Relaxed structures: amorphous Si94Li6 oxide

A learned potential made each cell by melting and quenching, and DFT then relaxed it at 0 K.

A cell of the glass, with its volume free (Li2O65Si32), relaxed in r2SCAN+rVV10:
99
Lattice="11.5035 0 0 0 11.5035 0 0 0 11.5035" pbc="T T T"
Si 11.327 9.09 0.023
Si 8.485 2.181 0.197
O 1.811 6.855 0.299
O 6.503 10.373 0.284
O 1.205 9.838 0.354
O 8.556 6.037 0.456
O 4.67 0.728 0.652
O 3.822 9.542 0.812
O 2.805 2.468 1.012
Si 2.76 5.728 0.989
Si 5.429 9.735 1.224
O 10.657 8.325 1.266
Si 2.4 9.944 1.447
O 5.882 8.198 1.532
Si 3.541 1.207 1.692
O 8.977 2.083 1.766
O 3.993 6.336 1.796
O 2.494 0 1.937
O 1.812 4.829 1.92
Si 8.151 5.944 2.046
O 6.568 5.906 2.346
Si 5.343 6.977 2.401
O 8.702 4.545 2.622
O 11.131 3.604 2.74
Si 10.458 7.595 2.693
O 1.93 9.014 2.713
O 5.334 10.452 2.717
Si 9.56 3.198 2.831
O 11.318 6.242 2.85
O 8.889 7.187 2.808
Si 0.638 4.86 3.002
O 4.41 1.441 3.08
Si 4.924 0.048 3.786
O 10.979 8.667 3.787
O 5.004 7.433 3.911
Si 0.989 9.193 4.039
O 9.187 2.592 4.283
O 1.408 4.822 4.416
O 1.022 10.771 4.413
Li 7.293 1.994 4.538
O 3.698 11.046 4.689
O 6.265 0.262 4.76
O 1.589 8.409 5.317
O 6.432 9.153 5.302
Si 2.24 11.354 5.327
Si 5.304 7.99 5.384
O 2.006 1.404 5.497
O 11.227 2.72 5.636
O 3.839 5.138 5.669
Si 2.22 4.928 5.79
Si 9.552 2.823 5.922
Si 6.692 10.609 5.906
O 7.686 2.987 6.048
O 4.013 8.593 6.114
O 5.792 6.781 6.337
O 8.256 10.749 6.343
Si 1.066 2.348 6.411
Si 2.509 8.922 6.568
O 2.009 3.619 6.692
O 1.605 6.111 6.698
O 2.259 10.516 6.724
O 9.528 1.442 6.822
O 9.708 4.193 6.896
Si 4.833 5.599 6.9
O 5.74 10.888 7.201
Si 6.851 3.232 7.411
O 5.866 4.501 7.421
Si 8.908 0.172 7.535
O 5.813 1.995 7.625
O 0.898 1.657 7.87
O 2.213 8.21 7.99
O 3.825 6.067 8.108
Si 2.275 6.588 8.09
Si 6.096 0.549 8.275
O 7.685 0.466 8.542
Si 9.453 4.018 8.479
O 7.968 3.319 8.612
O 10.003 11.113 8.604
O 10.718 3.189 9.132
Si 0.531 2.242 9.323
O 1.404 6.031 9.324
O 9.323 5.38 9.379
O 5.414 0.414 9.704
Si 10.283 0.08 10.139
O 1.784 2.94 10.074
O 0.118 0.955 10.243
O 11.491 7.993 10.351
O 4.473 2.667 10.477
Si 0.681 6.559 10.664
O 9.087 0.901 10.888
Si 5.449 1.442 10.95
Si 9.51 5.157 10.982
O 10.258 10.221 11.036
Si 3.055 3.188 11.056
O 9.116 3.602 11.264
O 3.256 4.765 11.298
O 11.086 5.504 11.256
O 6.882 2.057 11.456
Li 8.207 10.427 11.477
